Relaxed surfaces of Ca3LaPd4 (P4/mmm)

Miller indices refer to the conventional cell with roughly a = 3.6 Å, c = 14.3 Å. A slab's termination, or an adsorbate's site, needn't be the most stable one. Unless it was free, the lattice is the bulk crystal's, which may come from another functional.

A (001) slab (3 Ca, 1 La and 4 Pd atoms), relaxed in RPBE with the first 4 atoms held:
8
Lattice="3.6411 0 0 0 3.6411 0 0 0 28.2284" pbc="T T F"
Pd 1.821 1.821 6.728
La 0 0 8.281
Pd 1.821 1.821 10.16
Ca 0 0 12.081
Pd 1.821 1.821 13.908
Ca 0 0 15.647
Pd 1.821 1.821 17.578
Ca 0 0 19.152

A (001) slab with S added as an adsorbate (12 Ca, 4 La, 16 Pd and 1 S atoms), relaxed in RPBE with the first 16 atoms held:
33
Lattice="7.2822 0 0 0 7.2822 0 0 0 28.2284" pbc="T T F"
Pd 1.821 1.821 6.728
Pd 5.462 1.821 6.728
Pd 1.821 5.462 6.728
Pd 5.462 5.462 6.728
La 0 0 8.281
La 3.641 0 8.281
La 0 3.641 8.281
La 3.641 3.641 8.281
Pd 1.821 1.821 10.16
Pd 5.462 1.821 10.16
Pd 1.821 5.462 10.16
Pd 5.462 5.462 10.16
Ca 0 0 12.081
Ca 3.641 0 12.081
Ca 0 3.641 12.081
Ca 3.641 3.641 12.081
Pd 1.821 1.821 13.857
Pd 5.462 1.821 13.886
Pd 1.821 5.462 13.886
Pd 5.462 5.462 13.944
Ca 0.017 0.017 15.629
Ca 3.624 0.017 15.629
Ca 0.017 3.624 15.629
Ca 3.624 3.624 15.629
Pd 5.462 5.462 17.224
Pd 5.462 1.821 17.53
Pd 1.821 5.462 17.53
Pd 1.821 1.821 17.676
Ca 3.72 3.72 19.156
Ca 7.203 3.72 19.156
Ca 3.72 7.203 19.156
Ca 7.203 7.203 19.156
S 5.462 5.462 20.527

A (001) slab (12 Ca, 4 La and 16 Pd atoms), relaxed in RPBE with the first 16 atoms held:
32
Lattice="7.2822 0 0 0 7.2822 0 0 0 28.2284" pbc="T T F"
Pd 1.821 1.821 6.728
Pd 5.462 1.821 6.728
Pd 1.821 5.462 6.728
Pd 5.462 5.462 6.728
La 0 0 8.281
La 3.641 0 8.281
La 0 3.641 8.281
La 3.641 3.641 8.281
Pd 1.821 1.821 10.16
Pd 5.462 1.821 10.16
Pd 1.821 5.462 10.16
Pd 5.462 5.462 10.16
Ca 0 0 12.081
Ca 3.641 0 12.081
Ca 0 3.641 12.081
Ca 3.641 3.641 12.081
Pd 1.821 1.821 13.884
Pd 5.462 1.821 13.891
Pd 1.821 5.462 13.891
Pd 5.462 5.462 13.904
Ca 0.002 0.002 15.626
Ca 3.639 0.002 15.626
Ca 0.002 3.639 15.626
Ca 3.639 3.639 15.626
Pd 5.462 1.821 17.546
Pd 1.821 5.462 17.546
Pd 5.462 5.462 17.535
Pd 1.821 1.821 17.556
Ca 0 0 19.114
Ca 3.641 0 19.114
Ca 0 3.641 19.114
Ca 3.641 3.641 19.114
